Relaxed structures: amorphous SiO2/HfO2 with an oxide layer of 75% Li and 25% Bi

Each slab has the added oxide between SiO2 below and HfO2 above. Learned potentials melted, quenched and relaxed it. DFT then relaxed only its middle, for up to 12 steps.

A slab (Bi2Hf24Li6O102Si24), relaxed in r2SCAN:
158
Lattice="10.5 0 0 0 10.5 0 0 0 28" pbc="T T F"
O 0.076 7.246 5.265
O 2.615 6.814 5.441
O 3.907 4.44 5.845
O 7.717 6.801 5.794
O 5.443 2.107 5.931
O 1.752 9.341 5.906
O 6.523 4.466 5.982
Si 1.427 7.761 6.016
O 3.986 0.092 6.091
O 5.176 6.732 6.083
Si 9.23 7.217 6.194
Si 3.738 6.014 6.273
O 6.92 10.473 6.277
Si 5.208 3.607 6.408
O 9.103 8.836 6.38
Si 6.545 5.991 6.55
Si 5.449 0.635 6.611
Si 2.524 10.424 6.838
Si 8.323 10.082 7.047
O 1.488 1.186 7.064
O 9.348 0.839 7.249
O 9.539 5.99 7.238
O 10.342 3.313 7.278
O 1.266 7.563 7.633
Si 0.108 1.765 7.759
O 3.376 6.123 7.858
O 5.057 3.62 8.025
Si 10.142 4.735 8.059
O 5.37 0.556 8.23
O 6.45 5.825 8.201
O 2.964 9.984 8.357
O 7.96 9.428 8.474
Si 2.001 6.512 8.629
O 1.083 5.178 8.669
Si 5.653 4.68 9.088
Si 4.172 0.146 9.236
O 0.117 1.759 9.35
O 9.477 4.222 9.466
O 4.405 5.258 10.002
O 1.941 7.092 10.094
Si 8.13 9.448 10.077
O 3.884 1.454 10.208
O 6.67 4.093 10.231
O 4.465 9.387 10.213
Si 10.305 3.078 10.314
Li 2.911 3.486 10.281
O 9.532 8.724 10.531
O 8.173 0.449 10.697
O 6.867 8.729 10.739
O 1.232 3.272 10.975
Li 1.631 1.199 11.538
O 9.326 2.607 11.483
Si 5.499 9.247 11.482
Si 4.194 5.512 11.634
Si 1.818 6.981 11.706
Si 4.438 1.546 11.843
Si 9.001 1.105 11.935
Si 6.487 3.996 11.885
O 10.449 0.246 11.972
O 5.503 0.323 12.01
O 3.32 4.247 12.02
Si 10.201 9.109 11.976
O 5.456 2.773 12.082
O 3.401 6.842 12.075
O 1.143 8.399 12.168
O 5.69 5.424 12.256
O 0.988 5.812 12.45
O 3.087 1.576 12.672
O 5.324 8.458 12.807
O 7.649 3.855 12.953
O 9.117 8.84 13.113
Bi 1.768 3.712 13.331
Li 6.218 6.983 13.262
O 8.337 1.116 13.362
Li 8.914 5.232 13.431
Li 6.154 10.195 13.813
O 7.932 6.739 14.005
Si 8.365 8.216 14.458
Hf 7.532 2.436 14.698
O 10.167 4.856 14.845
O 2.59 4.99 14.904
Bi 0.973 6.529 14.868
O 7.051 9 14.988
O 6.364 1.056 15.267
O 6.451 4.079 15.334
Li 7.317 5.712 15.377
O 9.513 8.326 15.598
O 8.675 2.702 16.313
O 4.288 3.061 16.53
Si 5.63 3.99 16.7
O 4.569 8.419 16.743
Hf 6.293 9.872 16.699
O 1.168 3.217 16.767
O 1.394 8.385 16.774
O 1.235 0.406 16.898
O 4.501 0.414 16.906
O 8.335 5.672 16.852
O 1.078 5.775 16.889
O 8.29 0.068 16.956
Hf 9.884 4.375 16.991
O 4.857 5.43 16.955
Hf 2.784 4.415 17.06
Hf 10.116 9.64 17.082
Hf 2.965 9.602 17.338
O 6.347 3.121 17.914
O 6.747 8.249 17.944
Hf 8.232 1.699 18.221
Hf 4.599 1.821 18.32
Hf 1.143 1.88 18.344
Hf 4.828 7.047 18.285
Hf 8.182 6.892 18.391
Hf 1.212 7.114 18.422
O 9.883 8.216 18.436
O 9.83 2.987 18.537
O 2.9 3.021 18.603
O 6.41 0.619 18.698
O 2.937 5.747 18.678
O 9.963 0.49 18.791
O 10.011 5.681 18.826
O 3.003 8.242 18.776
O 2.919 0.503 18.863
O 6.452 5.899 18.918
O 1.204 1.665 20.482
O 4.694 1.665 20.482
O 8.2 1.66 20.48
O 1.207 6.912 20.463
O 4.69 6.913 20.464
O 8.2 6.907 20.461
O 1.202 4.383 20.675
O 4.702 4.384 20.675
O 8.201 4.378 20.666
O 1.205 9.637 20.665
O 4.7 9.637 20.665
O 8.202 9.633 20.659
Hf 6.452 5.495 20.949
Hf 9.952 5.494 20.949
Hf 2.952 0.256 20.963
Hf 6.452 0.251 20.957
Hf 9.953 0.25 20.958
Hf 2.951 5.5 20.954
Hf 1.204 8.16 22.05
Hf 8.202 8.159 22.045
Hf 1.202 2.913 22.07
Hf 4.702 2.914 22.069
Hf 8.202 2.911 22.065
Hf 4.7 8.162 22.05
O 2.951 1.618 22.445
O 6.452 1.615 22.435
O 9.951 1.613 22.438
O 2.95 6.868 22.428
O 6.45 6.866 22.416
O 9.953 6.863 22.417
O 2.952 4.063 22.488
O 6.455 4.06 22.488
O 9.948 4.058 22.487
O 2.952 9.31 22.482
O 6.454 9.306 22.477
O 9.95 9.303 22.475

A slab (Bi2Hf24Li6O102Si24), relaxed in r2SCAN:
158
Lattice="10.5 0 0 0 10.5 0 0 0 28" pbc="T T F"
O 3.287 2.171 5.228
O 3.533 9.895 5.172
O 1.272 0.677 5.261
O 3.229 7.18 5.521
O 9.991 2.781 5.614
O 2.45 4.68 5.738
Si 2.821 0.724 5.775
O 5.011 3.895 5.915
O 9.232 0.253 5.964
Si 0.002 1.269 6.021
O 7.404 2.807 6.071
Si 3.462 3.5 6.134
Si 3.416 8.642 6.202
Si 2.376 6.126 6.432
Si 8.826 3.444 6.542
O 8.62 5.064 6.641
O 0.836 6.633 6.594
Si 6.089 3.212 6.919
O 1.993 8.897 6.998
O 4.726 8.61 7.135
O 7.237 9.408 7.089
O 6.768 6.92 7.335
Si 8.752 9.887 7.263
O 3.221 0.674 7.381
O 9.786 8.64 7.436
Si 0.744 7.982 7.525
O 0.48 1.343 7.581
O 5.498 1.942 7.741
O 3.233 3.182 7.734
Si 7.53 5.58 7.757
Si 6.188 8.374 7.753
O 3.021 6.167 7.947
O 6.457 4.384 7.97
O 9.069 2.975 8.084
Si 3.953 1.817 8.283
O 8.807 0.345 8.582
Si 9.789 1.639 8.641
O 1.051 7.531 9.066
O 8.351 5.682 9.157
Si 2.399 6.576 9.416
O 5.976 8.536 9.369
O 1.823 10.318 9.717
O 3.762 1.688 9.871
O 3.556 7.572 10.034
O 10.424 1.688 10.138
O 2.055 5.366 10.31
Si 4.79 8.444 10.499
Si 3.044 0.42 10.609
Si 8.149 5.048 10.636
Si 0.687 0.374 10.791
Li 9.737 8.137 10.764
O 7.783 3.492 10.86
O 4.232 9.915 10.937
Li 2.182 3.867 11.121
O 6.935 5.902 11.272
O 9.557 5.339 11.442
O 10.296 9.789 11.435
O 1.977 0.976 11.779
O 5.465 7.934 11.903
O 8.221 8.165 11.899
Si 6.972 7.266 12.15
Bi 7.565 2.611 12.771
O 1.379 4.385 12.771
Si 10.25 4.785 12.789
Li 9.314 9.316 12.935
O 2.614 6.91 13.182
O 9.428 3.495 13.355
O 6.316 4.072 13.694
O 6.787 6.761 13.699
Li 1.063 0.958 13.765
Si 1.719 5.713 13.797
O 0.082 6.031 13.82
O 4.351 9.968 14.126
O 9.914 0.214 14.193
Bi 4.181 7.768 14.306
Si 6.822 5.386 14.545
O 2.366 1.186 15.163
O 2.348 5.223 15.181
O 7.903 9.263 15.236
Si 8.76 0.152 15.262
O 7.913 1.559 15.331
Li 9.279 3.442 15.317
O 8.207 5.01 15.268
Si 3.317 10.39 15.287
O 2.568 8.906 15.457
Li 4.91 3.896 15.653
O 5.862 5.656 15.837
O 3.888 0.172 16.829
O 9.11 0.046 16.949
O 6.243 3.302 17.017
O 0.988 3.382 16.961
O 3.559 3.441 17.022
O 0.865 6.898 17.027
O 3.454 6.878 17.099
O 8.806 3.403 17.183
Hf 7.517 5.04 17.23
Hf 2.137 5.135 17.211
O 8.428 6.92 17.223
Hf 7.645 8.807 17.204
O 6.495 0.001 17.279
Hf 2.202 1.748 17.275
O 1.304 10.363 17.316
Hf 7.474 1.751 17.439
Hf 2.074 8.467 17.449
O 5.918 8.341 18.187
Hf 4.847 3.423 18.585
Hf 10.169 3.425 18.645
O 5.949 5.264 18.602
Hf 4.707 6.838 18.635
Hf 9.993 6.86 18.588
Hf 4.928 10.459 18.564
Hf 10.258 10.437 18.677
O 0.715 5.17 18.779
O 0.79 1.725 18.855
O 5.97 1.717 18.94
O 0.659 8.562 18.939
O 3.464 1.619 18.963
O 3.399 5.109 19.031
O 3.468 8.738 19.007
O 8.675 8.841 18.988
O 8.739 1.61 19.072
O 8.685 5.136 19.065
O 4.581 3.419 20.707
O 9.834 3.413 20.723
O 4.582 6.92 20.703
O 9.833 6.916 20.723
O 4.58 10.421 20.706
O 9.832 10.412 20.72
O 2.056 3.419 20.905
O 7.307 3.422 20.911
O 2.053 6.918 20.9
O 7.309 6.923 20.912
O 2.053 10.416 20.901
O 7.306 10.425 20.913
Hf 3.173 1.668 21.187
Hf 8.424 1.671 21.207
Hf 3.172 5.171 21.187
Hf 8.424 5.171 21.207
Hf 3.172 8.668 21.185
Hf 8.424 8.674 21.206
Hf 0.593 3.415 22.302
Hf 5.834 3.422 22.294
Hf 0.592 6.916 22.302
Hf 5.834 6.923 22.292
Hf 0.591 10.414 22.3
Hf 5.832 10.424 22.295
O 1.743 1.665 22.719
O 4.543 1.675 22.663
O 6.984 1.675 22.729
O 9.801 1.665 22.676
O 1.739 5.17 22.719
O 4.541 5.176 22.661
O 6.981 5.173 22.724
O 9.796 5.164 22.68
O 1.74 8.663 22.719
O 4.541 8.673 22.659
O 6.981 8.675 22.725
O 9.797 8.672 22.679

A slab (Bi2Hf24Li6O102Si24), relaxed in r2SCAN:
158
Lattice="10.5 0 0 0 10.5 0 0 0 28" pbc="T T F"
O 6.418 1.572 5.304
O 6.151 4.342 5.33
O 4.098 6.416 5.306
O 1.29 6.825 5.35
O 9.166 7.465 5.45
O 8.534 3.008 5.477
O 7.341 9.453 5.611
O 0.769 2.7 5.876
Si 6.956 3.012 5.874
O 10.021 4.987 5.939
Si 5.498 5.743 5.938
O 6.619 6.899 5.882
O 4.811 10.078 5.87
Si 2.75 7.057 6.045
Si 6.309 0.128 6.064
Si 10.364 6.546 6.08
Si 7.791 7.989 6.164
O 2.642 0.963 6.334
Si 9.867 3.431 6.285
O 2.774 8.665 6.275
Si 3.431 10.082 6.698
Si 2.055 2.389 6.833
O 3.116 3.634 6.853
O 5.06 5.32 7.444
O 2.64 6.227 7.438
O 6.863 2.955 7.507
O 6.517 0.387 7.649
O 10.346 6.828 7.691
Si 3.524 4.917 7.797
O 8.091 8.083 7.772
O 9.66 3.035 7.86
O 3.594 10.123 8.305
O 1.585 2.335 8.391
Si 6.589 1.735 8.534
Si 9.029 7.041 8.611
O 8.13 5.674 8.785
Si 0.057 2.249 8.961
O 5.162 2.017 9.233
O 10.002 0.674 9.278
Li 0.415 9.152 9.295
O 3.385 4.628 9.381
O 7.751 1.697 9.637
O 9.723 7.753 9.868
Si 3.359 9.747 9.88
O 2.074 8.873 10.138
Si 8.619 0.475 10.245
O 5.816 5.046 10.207
Si 7.405 5.303 10.21
O 0.032 3.115 10.32
O 7.501 9.783 10.304
O 4.834 9.151 10.41
O 3.271 0.743 10.622
Si 4.567 1.699 10.707
Si 4.335 4.626 10.689
O 8.062 3.965 10.867
Li 0.888 7.516 10.912
O 7.692 6.556 11.237
Si 6.11 9.803 11.187
O 4.264 3.145 11.39
Si 9.585 3.809 11.425
O 5.704 0.873 11.529
O 9.207 0.611 11.732
O 9.955 5.337 11.792
O 3.815 5.675 11.803
Si 8.808 6.338 12.438
O 6.363 9.19 12.656
O 9.758 2.94 12.765
O 1.614 6.763 12.77
O 9.728 7.57 13.002
Si 9.219 1.442 13.128
Si 3.04 6.085 13.186
Bi 5.958 7.2 13.399
O 7.694 1.671 13.618
O 7.893 5.867 13.664
Li 6.421 0.177 13.909
Si 0.454 6.967 13.921
O 3.795 7.306 13.921
O 2.878 4.818 14.162
O 10.117 0.768 14.269
Bi 2.865 2.789 14.524
O 0.136 5.55 14.581
O 5.673 4.207 15.015
Li 2.817 8.491 14.999
O 0.923 8.013 15.086
O 5.58 1.265 15.227
Hf 7.039 2.729 15.198
O 6.218 8.034 15.29
O 0.972 2.858 15.375
Li 7.87 5.777 15.488
O 8.422 4.033 16.067
Hf 10.263 1.091 16.25
Hf 10.426 4.468 16.262
O 8.241 1.522 16.416
O 3.63 2.89 16.536
O 3.896 6.389 16.695
O 9.295 6.558 16.702
O 4.088 9.661 16.727
O 9.219 9.697 16.656
Hf 4.954 4.552 16.837
Hf 10.472 8.202 16.916
Hf 5.289 7.883 17.008
O 1.221 10.36 17.045
Hf 4.962 1.194 17.104
O 6.422 5.907 17.281
O 6.232 2.972 17.388
O 10.25 2.749 17.463
O 1.231 5.274 17.517
Hf 8.295 2.77 18.126
O 6.381 0.417 18.152
O 1.514 8 18.153
O 6.822 8.195 18.226
Hf 2.671 6.269 18.339
Hf 8.055 6.455 18.317
Hf 2.706 9.729 18.272
Hf 8.008 9.884 18.314
Li 2.73 2.907 18.513
O 3.613 1.028 18.679
O 3.906 4.637 18.726
O 8.871 4.634 18.769
O 3.967 8.047 18.777
O 9.292 8.118 18.783
O 9.103 1.016 18.855
O 2.688 2.821 20.429
O 7.938 2.821 20.432
O 2.688 6.323 20.43
O 7.938 6.322 20.432
O 2.689 9.821 20.429
O 7.939 9.819 20.431
O 5.218 2.82 20.627
O 10.466 2.818 20.632
O 5.218 6.319 20.626
O 10.466 6.318 20.63
O 5.217 9.82 20.626
O 10.467 9.818 20.629
Hf 4.106 1.071 20.914
Hf 9.356 1.066 20.916
Hf 4.105 4.571 20.912
Hf 9.354 4.567 20.918
Hf 4.104 8.07 20.912
Hf 9.354 8.067 20.917
Hf 1.442 2.817 22.017
Hf 6.691 2.819 22.017
Hf 1.442 6.317 22.017
Hf 6.691 6.319 22.017
Hf 1.443 9.816 22.016
Hf 6.69 9.819 22.016
O 0.297 1.067 22.442
O 2.739 1.069 22.386
O 5.546 1.07 22.439
O 7.988 1.068 22.389
O 0.296 4.568 22.445
O 2.737 4.57 22.385
O 5.546 4.571 22.44
O 7.987 4.571 22.39
O 0.298 8.067 22.441
O 2.738 8.07 22.388
O 5.546 8.07 22.438
O 7.987 8.07 22.391

A slab (Bi2Hf24Li6O102Si24), relaxed in r2SCAN:
158
Lattice="10.5 0 0 0 10.5 0 0 0 28" pbc="T T F"
O 5.259 4.156 5.324
O 2.559 4.74 5.254
O 4.433 6.752 5.268
O 10.474 4.151 5.591
Si 4.066 5.213 5.702
O 2.59 8.597 5.701
O 5.955 1.586 5.809
O 5.133 9.379 5.764
O 7.864 3.404 6.002
O 10.284 9.016 5.979
Si 4.122 8.143 6.107
Si 6.244 3.152 6.188
Si 1.242 4.993 6.206
O 0.971 6.608 6.237
O 7.634 10.082 6.265
Si 6.064 0.06 6.422
Si 1.165 8.214 6.408
Si 9.262 3.897 6.666
Si 8.955 9.348 6.904
O 3.843 5.244 7.301
O 9.126 5.378 7.308
O 8.441 7.936 7.478
O 5.896 3.523 7.734
O 4.256 7.725 7.705
O 1.379 4.453 7.757
O 5.434 0.229 7.922
O 9.848 2.943 7.88
O 1.408 8.662 7.941
O 6.817 6.023 8.082
O 9.446 10.3 8.118
Si 8.358 6.497 8.158
Si 3.867 6.323 8.495
Si 6.134 4.733 8.795
Si 0.545 3.571 8.855
O 2.545 6.686 9.332
Si 1.845 8.177 9.437
Si 5.844 0.397 9.469
O 7.417 0.721 9.525
O 4.794 5.431 9.498
O 8.964 6.518 9.623
Si 8.828 10.459 9.613
O 1.631 2.732 9.806
O 6.991 4.155 10.027
O 5.507 9.453 10.112
O 10.344 4.16 10.241
O 2.869 9.157 10.228
O 5.055 1.532 10.308
O 0.54 8.006 10.339
O 8.62 9.01 10.287
O 9.744 0.83 10.616
Si 9.484 7.668 10.621
Li 3.482 4.273 10.975
Si 4.244 9.283 11.11
Si 0.921 3.351 11.214
Si 6.456 4.395 11.554
O 5.052 3.599 11.715
O 6.415 6.004 11.724
O 4.499 7.84 11.841
Si 4.697 1.77 11.921
O 1.844 4.317 12.104
O 9.265 7.222 12.118
Si 9.81 0.983 12.238
O 4.281 10.484 12.173
O 0.379 2.248 12.319
O 3.215 2.12 12.475
Si 5.873 7.258 12.577
O 7.467 3.8 12.667
O 6.931 8.417 12.89
O 8.457 1.454 12.981
O 10.095 10.075 12.971
O 5.89 1.637 13.099
Si 7.262 2.41 13.499
Hf 8.965 8.509 13.586
Hf 2.384 3.244 13.94
O 5.237 6.675 13.952
Li 3.873 0.466 14.084
Bi 3.132 6.835 14.055
Li 6.129 9.373 14.429
O 3.36 4.841 14.493
O 10.298 7.455 14.535
Li 9.478 3.875 14.951
O 3.629 2.148 15.103
O 7.447 2.791 15.056
O 4.307 9.49 15.142
O 0.779 3.131 15.171
O 7.819 8.731 15.337
Li 5.104 5.455 15.474
O 3.679 7.118 16.079
Bi 0.601 7.74 16.419
Si 4.087 8.643 16.478
O 1.321 5.834 16.7
O 6.296 6.187 16.748
O 9.192 4.028 16.794
O 1.986 1.211 17.016
O 5.892 1.179 16.952
O 9.255 1.514 17.02
Hf 3.96 2.227 17.004
Hf 7.373 7.827 17.016
Hf 7.464 2.727 17.114
Hf 0.557 2.781 17.145
O 9.223 7.004 17.226
O 5.407 3.686 17.304
O 5.461 8.793 17.422
O 2.947 9.102 17.541
O 2.625 3.608 17.634
O 7.77 9.389 18.346
Hf 9.249 5.256 18.444
O 0.22 9.436 18.368
Hf 5.924 0.006 18.517
Hf 5.842 5.317 18.483
Hf 2.074 5.363 18.473
Hf 1.997 10.489 18.545
Hf 9.258 0.292 18.567
O 0.388 4.086 18.715
O 7.533 4.08 18.663
O 4.01 0.976 18.866
O 3.973 6.122 18.947
O 7.443 1.37 19.005
O 7.449 6.636 19.04
Li 9.613 8.012 18.962
O 0.457 1.411 19.066
O 0.436 6.616 19.111
O 2.221 0.091 20.677
O 5.719 0.092 20.677
O 9.223 0.092 20.677
O 2.219 5.342 20.675
O 5.721 5.343 20.676
O 9.222 5.342 20.674
O 2.221 2.617 20.869
O 5.721 2.618 20.871
O 9.218 2.618 20.869
O 2.22 7.869 20.867
O 5.721 7.869 20.87
O 9.22 7.868 20.869
Hf 0.469 1.502 21.159
Hf 3.97 1.502 21.16
Hf 7.469 1.503 21.16
Hf 0.469 6.753 21.158
Hf 3.97 6.754 21.158
Hf 7.47 6.754 21.158
Hf 2.221 4.088 22.258
Hf 5.721 4.089 22.259
Hf 9.22 4.089 22.259
Hf 2.221 9.338 22.259
Hf 5.721 9.339 22.261
Hf 9.222 9.338 22.261
O 0.471 0.133 22.634
O 3.97 0.132 22.635
O 7.47 0.131 22.634
O 0.469 5.383 22.632
O 3.969 5.383 22.632
O 7.472 5.382 22.632
O 0.47 2.942 22.682
O 3.97 2.942 22.685
O 7.47 2.941 22.687
O 0.471 8.191 22.683
O 3.969 8.191 22.684
O 7.471 8.19 22.686

A slab (Bi2Hf24Li6O102Si24), relaxed in r2SCAN:
158
Lattice="10.5 0 0 0 10.5 0 0 0 28" pbc="T T F"
O 8.712 0.802 5.296
O 0.924 1.578 5.411
O 3.571 0.845 5.463
O 9.361 3.34 5.538
O 3.072 6.178 5.452
O 2.744 3.464 5.552
O 8.337 8.736 5.738
O 6.132 10.405 5.695
Si 9.87 1.815 5.876
O 0.664 5.128 5.86
O 8.807 6.131 5.948
O 4.128 8.732 5.922
Si 2.43 1.911 5.98
Si 7.721 10.218 6.04
Si 2.249 4.91 6.101
Si 4.583 10.281 6.221
Si 9.651 4.77 6.282
Si 3.612 7.319 6.508
Si 8.448 7.494 6.778
O 4.711 6.505 7.387
O 9.931 1.533 7.48
O 7.008 7.413 7.472
O 2.352 7.602 7.518
O 2.51 1.845 7.607
O 2.392 4.998 7.726
O 7.852 10.403 7.652
O 4.439 0.126 7.824
O 9.295 4.494 7.855
O 7.606 2.42 8.149
O 9.434 7.773 8.056
O 6.715 4.896 8.236
Si 6.062 6.389 8.247
Si 8.604 1.15 8.333
Si 3.667 1.329 8.626
Si 7.96 3.932 8.607
Si 2.115 6.365 8.557
O 4.771 2.489 9.002
O 0.649 6.24 9.189
Si 10.058 7.381 9.461
O 3.102 6.457 9.839
O 5.972 6.785 9.812
O 8.785 0.93 9.926
O 2.941 0.799 9.966
O 0.259 8.702 10.047
O 8.347 4.145 10.176
O 9.003 6.761 10.532
Si 5.119 2.807 10.571
O 5.297 4.407 10.753
O 6.506 2.053 10.908
Si 5.725 5.89 11.142
Si 8.652 5.32 11.249
Si 7.742 1.046 11.254
Li 10.273 1.589 11.443
Si 3.016 6.846 11.412
Si 1.027 9.153 11.411
O 1.145 0.246 11.461
Si 2.521 1.41 11.495
O 3.932 2.361 11.528
O 2.466 8.376 11.539
O 1.391 2.659 11.711
O 7.153 10.116 11.725
O 7.175 5.737 11.965
O 4.562 6.68 11.97
Li 8.507 8.809 12.083
O 9.729 4.875 12.345
O 2.035 5.889 12.251
O 8.685 1.568 12.436
O 10.487 8.698 12.587
Li 5.486 10.065 12.619
Hf 1.226 4.234 12.921
O 2.969 0.722 12.982
Li 7.787 0.38 13.57
O 2.931 3.641 13.791
O 8.491 9.149 14.229
Si 2.342 0.309 14.397
Bi 7.833 5.595 14.506
O 6.605 7.312 14.524
Hf 0.01 9.128 14.541
O 2.158 9.216 14.466
O 6.095 10.017 14.465
O 0.72 0.68 14.867
Si 7.052 8.809 14.926
O 0.759 4.209 14.99
Li 2.531 7.483 15.099
O 6.421 4.346 15.256
O 0.409 7.486 15.474
O 3.14 1.115 15.558
Hf 2.819 3.351 15.654
O 3.508 5.16 16.391
Bi 5.336 0.752 16.565
O 8.887 5.678 16.595
O 7.236 8.794 16.597
O 9.365 2.53 16.735
O 4.511 2.801 16.748
O 9.787 9.666 16.672
Hf 10.48 4.371 16.836
O 2.751 7.729 16.914
Hf 0.391 1.037 16.956
Hf 5.407 4.554 16.968
O 4.891 9.122 17.03
O 1.458 2.779 17.193
O 6.233 6.455 17.222
Hf 0.718 7.971 17.422
O 1.568 10.056 17.618
O 1.083 5.785 17.695
Si 5.908 8 17.684
O 7.23 0.804 18.045
O 7.03 4.14 18.228
Hf 8.407 9.597 18.235
Hf 2.976 6.162 18.316
Hf 8.251 2.53 18.407
Hf 8.044 6.038 18.389
Hf 3.253 9.313 18.36
O 4.257 0.648 18.591
Li 3.527 2.541 18.566
O 9.733 0.829 18.748
O 9.568 7.741 18.661
O 9.531 4.302 18.778
O 4.309 4.557 18.791
O 4.592 7.625 18.805
O 7.086 8.057 18.845
O 1.905 7.832 19.119
O 3.251 2.541 20.441
O 8.506 2.559 20.44
O 3.257 6.03 20.447
O 8.509 6.059 20.439
O 8.503 9.548 20.448
O 3.25 9.554 20.45
O 0.528 2.553 20.642
O 5.78 2.55 20.628
O 5.782 6.047 20.63
O 0.536 6.053 20.639
O 5.775 9.551 20.644
O 0.529 9.55 20.655
Hf 4.659 0.802 20.93
Hf 9.917 0.802 20.933
Hf 4.66 4.297 20.925
Hf 9.916 4.305 20.926
Hf 4.668 7.796 20.928
Hf 9.916 7.8 20.938
Hf 2 2.549 22.029
Hf 7.245 2.555 22.021
Hf 1.999 6.044 22.032
Hf 7.25 6.05 22.021
Hf 2.001 9.548 22.038
Hf 7.247 9.552 22.029
O 3.29 0.801 22.407
O 8.536 0.809 22.395
O 3.29 4.288 22.401
O 6.095 4.301 22.45
O 8.537 4.309 22.392
O 3.292 7.792 22.395
O 8.54 7.801 22.404
O 0.849 0.803 22.463
O 6.097 0.807 22.454
O 0.847 4.303 22.459
O 0.851 7.795 22.468
O 6.101 7.798 22.452

A slab (Bi2Hf24Li6O102Si24), relaxed in r2SCAN:
158
Lattice="10.5 0 0 0 10.5 0 0 0 28" pbc="T T F"
O 4.519 5.859 5.154
O 6.736 7.377 5.293
O 4.384 8.617 5.256
O 4.951 3.143 5.489
O 8.844 5.83 5.632
O 5.227 0.574 5.691
Si 5.155 7.275 5.677
O 8.979 3.137 5.83
O 2.621 10.382 5.943
O 0.638 4.596 6.088
Si 4.517 4.554 6.145
Si 8.043 7.101 6.228
Si 4.161 9.939 6.162
O 8.569 0.456 6.337
Si 9.541 4.578 6.347
O 9.036 8.365 6.29
O 1.422 2.11 6.398
Si 5.426 1.963 6.506
O 3.075 4.313 6.839
Si 8.461 1.982 6.852
Si 1.598 0.597 6.979
Si 1.624 3.633 6.952
O 6.899 2.22 7.071
Si 9.264 9.726 7.127
O 0.322 10.137 7.171
O 5.689 4.797 7.252
O 5.017 7.252 7.304
O 7.51 6.721 7.726
O 4.37 9.854 7.802
O 4.508 1.939 7.86
O 9.303 4.631 7.981
Si 6.006 6.187 8.024
O 9.339 2.092 8.234
O 2.257 0.732 8.457
O 1.1 3.578 8.505
Si 3.866 0.668 8.643
O 8.564 9.489 8.594
Si 10.008 3.449 8.866
O 5.871 5.863 9.602
O 3.501 4.959 9.746
O 4.194 0.773 10.189
Si 9.044 9.662 10.166
O 9.857 3.641 10.427
O 10.35 8.757 10.415
Si 4.903 4.826 10.505
Bi 1.665 5.527 10.464
O 2.239 7.539 10.581
O 5.219 3.239 10.699
O 9.422 0.644 10.796
O 7.684 9.202 10.988
Li 6.871 6.537 11.235
Si 4.905 1.755 11.301
O 7.649 4.946 11.379
Si 1.136 8.411 11.404
O 6.342 1.019 11.53
Si 8.912 4.121 11.713
O 5.032 5.604 11.943
Si 7.009 10.178 12.128
Li 2.089 0.882 12.202
O 1.871 9.589 12.151
O 2.301 4.721 12.275
Si 9.344 1.203 12.353
O 8.637 2.673 12.446
O 0.488 7.31 12.439
O 3.913 1.679 12.567
O 9.943 4.946 12.66
Li 3.398 8.894 12.915
O 5.865 9.289 12.876
O 8.259 0.184 13.065
O 0.262 1.31 13.119
Si 5.162 5.214 13.523
Si 10.373 6.266 13.499
O 5.381 3.651 13.814
Si 2.317 4.828 13.87
O 6.311 6.101 14.19
O 3.727 5.623 14.262
O 9.181 6.944 14.309
O 2.383 3.324 14.498
O 1.097 5.733 14.465
Si 5.526 9.542 14.483
O 5.511 0.635 14.72
Hf 4.227 2.175 14.651
O 4.059 8.865 14.783
Hf 0.807 1.782 15.073
O 9.919 3.293 15.144
O 2.683 0.836 15.221
Bi 7.792 3.238 15.181
O 6.765 8.874 15.274
Hf 7.625 6.838 15.537
Li 4.161 6.701 15.822
O 0.035 0.226 15.96
O 8.258 5.051 16.242
O 4.823 2.734 16.503
Hf 2.93 9.765 16.462
O 5.88 7.074 16.877
O 1.1 2.748 16.979
O 8.511 7.98 17.035
O 1.357 8.55 16.995
O 8.4 2.66 17.123
Hf 10.039 4.02 17.216
O 4.75 9.69 17.314
Hf 6.622 9.02 17.405
O 3.148 6.388 17.498
Hf 9.954 9.456 17.461
O 7.979 10.433 17.79
O 0.164 5.697 17.996
O 2.59 0.363 18.084
Hf 4.909 3.124 18.412
Hf 1.526 7.126 18.504
O 5.381 4.95 18.55
Hf 4.808 6.798 18.618
O 10.269 0.494 18.736
Hf 1.415 1.762 18.734
Hf 8.446 1.593 18.786
Li 8.918 6.894 18.856
O 10.045 3.03 19.107
O 10.303 8.229 19.104
Li 4.078 9.988 19.129
O 6.64 2.504 19.193
O 3.057 2.946 19.196
O 3.207 8.177 19.248
O 6.372 8.189 19.179
O 1.371 1.623 20.85
O 1.368 6.88 20.825
O 4.861 6.875 20.829
O 8.36 6.876 20.826
O 4.863 1.621 20.851
O 8.358 1.621 20.852
O 4.863 4.148 21.045
O 8.364 4.147 21.041
O 1.368 4.15 21.035
O 1.37 9.407 21.023
O 4.873 9.405 21.026
O 8.368 9.405 21.024
Hf 3.115 3.032 21.337
Hf 6.613 3.034 21.338
Hf 10.116 3.035 21.333
Hf 3.119 8.287 21.305
Hf 6.618 8.287 21.308
Hf 10.119 8.29 21.303
Hf 1.371 0.366 22.427
Hf 4.87 0.366 22.43
Hf 8.368 0.365 22.429
Hf 1.367 5.628 22.414
Hf 4.863 5.628 22.421
Hf 8.365 5.628 22.416
O 3.117 1.66 22.812
O 6.613 1.662 22.813
O 10.117 1.661 22.802
O 3.113 6.92 22.782
O 6.613 6.92 22.784
O 10.115 6.92 22.775
O 3.121 9.716 22.841
O 6.622 9.717 22.847
O 10.12 9.717 22.841
O 3.112 4.478 22.858
O 6.615 4.48 22.856
O 10.118 4.48 22.85
